Relaxed crystal structures

Y5ZnS4 (I4/m), relaxed in r2SCAN:
{"group": "I4/m", "cell": {"a": 8.849, "c": 5.598}, "sites": [["Y", "2a", 0, 0, 0], ["Y", "8h", 0.1994, 0.399, 0], ["Zn", "2b", 0, 0, 0.5], ["S", "8h", 0.0992, 0.6964, 0]]}

Ho5ZnSe4 (I4/m), relaxed in r2SCAN:
{"group": "I4/m", "cell": {"a": 9.081, "c": 5.733}, "sites": [["Ho", "2a", 0, 0, 0], ["Ho", "8h", 0.2091, 0.4024, 0], ["Zn", "2b", 0, 0, 0.5], ["Se", "8h", 0.0961, 0.696, 0]]}

Er5BS4 (I4/m), relaxed in r2SCAN:
{"group": "I4/m", "cell": {"a": 8.607, "c": 5.422}, "sites": [["Er", "2a", 0, 0, 0], ["Er", "8h", 0.2214, 0.4071, 0], ["B", "2b", 0, 0, 0.5], ["S", "8h", 0.0954, 0.6967, 0]]}

Y5AsS4 (I4/m), relaxed in r2SCAN:
{"group": "I4/m", "cell": {"a": 8.839, "c": 5.591}, "sites": [["Y", "2a", 0, 0, 0], ["Y", "8h", 0.1984, 0.3986, 0], ["As", "2b", 0, 0, 0.5], ["S", "8h", 0.1007, 0.6991, 0]]}

Y5S4Br (I4/m), relaxed in r2SCAN:
{"group": "I4/m", "cell": {"a": 8.851, "c": 5.572}, "sites": [["Y", "2a", 0, 0, 0], ["Y", "8h", 0.1723, 0.3992, 0], ["Br", "2b", 0, 0, 0.5], ["S", "8h", 0.1136, 0.7066, 0]]}
